Relaxed structures: In0.125Ga0.875As/In0.125Al0.625Ga0.25As on In0.125Ga0.875As(001)

Each layer is strained to the substrate's lattice, and an alloy is one quasirandom cell.

Bulk In0.125Al0.625Ga0.25As, strained in its (001) plane (10 Al, 16 As, 4 Ga and 2 In atoms), relaxed in r2SCAN+rVV10:
32
Lattice="8.0681 0 0 0 8.0681 0 0 0 11.4414" pbc="T T T"
Ga 4.052 0.016 0.744
In 8.056 0.021 0.738
Ga 4.051 4.02 0.741
Al 8.053 4.014 0.733
As 2.015 4.035 2.146
As 2.111 0.001 2.232
As 6.055 4.021 2.171
As 5.96 0.007 2.257
Al 2.035 2.034 3.595
Al 6.036 2.031 3.598
Al 2.034 6.036 3.598
Al 6.035 6.033 3.602
As 4.047 2.034 5.006
As 8.057 2.017 4.98
As 0 6.05 5.003
As 4.034 6.038 5.027
Ga 4.049 0.014 6.414
Al 8.052 0.011 6.408
Al 4.048 4.024 6.419
Al 8.049 4.021 6.409
As 2.015 0.095 7.781
As 2.023 3.934 7.758
As 6.038 4.031 7.845
As 6.051 0.002 7.865
Al 2.037 2.03 9.273
Al 6.035 2.03 9.278
In 2.035 6.037 9.268
Ga 6.029 6.039 9.274
As 0.004 2.113 10.638
As 4.036 2.016 10.729
As 7.973 5.957 10.726
As 4.122 6.054 10.808

A superlattice of the two layers (15 Al, 48 As, 26 Ga and 7 In atoms), relaxed in r2SCAN:
96
Lattice="8.0681 0 0 0 8.0681 0 0 0 34.2837" pbc="T T T"
Ga 0.029 4.064 0.688
Ga 4.011 4.059 0.746
In 0.029 8.048 0.677
Ga 4.003 8.042 0.706
As 6.068 4.134 2.07
As 5.964 7.971 2.131
As 2.1 -0.001 2.237
As 2.007 4.043 2.173
Ga 2.029 2.034 3.61
In 6.045 2.034 3.585
Ga 2.027 6.042 3.614
Ga 6.041 6.039 3.596
As 4.038 6.038 5.025
As 8.065 6.054 5.01
As 0.088 2.017 5.084
As 3.951 2.027 5.099
Ga 0.016 4.049 6.449
Ga 0.016 8.055 6.45
Ga 4.024 4.048 6.45
Ga 4.022 8.053 6.452
As 6.055 0.001 7.846
As 6.042 4.034 7.831
As 2.032 4.048 7.852
As 2.017 8.056 7.868
Ga 6.042 2.027 9.25
Ga 2.03 6.042 9.25
Ga 6.04 6.042 9.246
Ga 2.031 2.028 9.251
As 0.003 2.099 10.624
As 0.013 5.97 10.603
As 4.037 2.004 10.685
As 4.023 6.063 10.664
Ga 0.023 4.048 12.093
Ga 4.026 4.046 12.055
In 0.022 8.056 12.129
Ga 4.02 8.053 12.111
As 6.036 4.114 13.436
As 2.05 4.031 13.514
As 5.952 7.973 13.575
As 2.122 0.005 13.652
Ga 2.071 2.059 14.999
In 6.017 2.054 15.006
Ga 2.059 6.011 14.981
Ga 6.005 6 14.985
As 0.001 5.945 16.319
As 0.108 2.117 16.425
As 4.026 6.018 16.46
As 3.945 2.034 16.561
Al 0.024 4.059 17.871
Ga 4.009 4.052 17.934
In 0.021 8.036 17.86
Ga 4.006 8.037 17.89
As 6.066 4.048 19.284
As 1.999 4.061 19.346
As 5.962 8.053 19.35
As 2.099 8.045 19.411
Al 2.026 2.031 20.741
Al 6.038 2.029 20.687
Al 6.037 6.038 20.737
Al 2.026 6.04 20.79
As 4.058 2.035 22.12
As 8.04 2.015 22.104
As 4.046 6.039 22.174
As 8.051 6.052 22.157
Ga 4.057 0.021 23.542
Al 8.043 0.018 23.537
Al 4.054 4.018 23.548
Al 8.039 4.015 23.54
As 2.011 0.098 24.896
As 2.02 3.933 24.88
As 6.053 0.006 24.991
As 6.037 4.029 24.977
Al 2.031 2.026 26.389
Al 6.038 2.027 26.397
In 2.027 6.043 26.389
Ga 6.032 6.044 26.397
As 4.037 2.004 27.826
As 0 2.108 27.757
As 7.968 5.963 27.859
As 4.123 6.065 27.919
Ga 4.059 0.025 29.308
In 8.047 0.03 29.317
Ga 4.055 4.011 29.254
Al 8.043 4.006 29.29
As 2.036 4.022 30.65
As 6.027 4.006 30.71
As 2.118 0.016 30.791
As 5.952 0.022 30.849
Al 2.059 2.061 32.141
Al 2.055 6.011 32.087
Al 6.007 6.008 32.141
Al 6.008 2.057 32.194
As 0.022 5.955 33.429
As 0.014 2.121 33.49
As 4.018 2.04 33.63
As 4.003 6.026 33.569
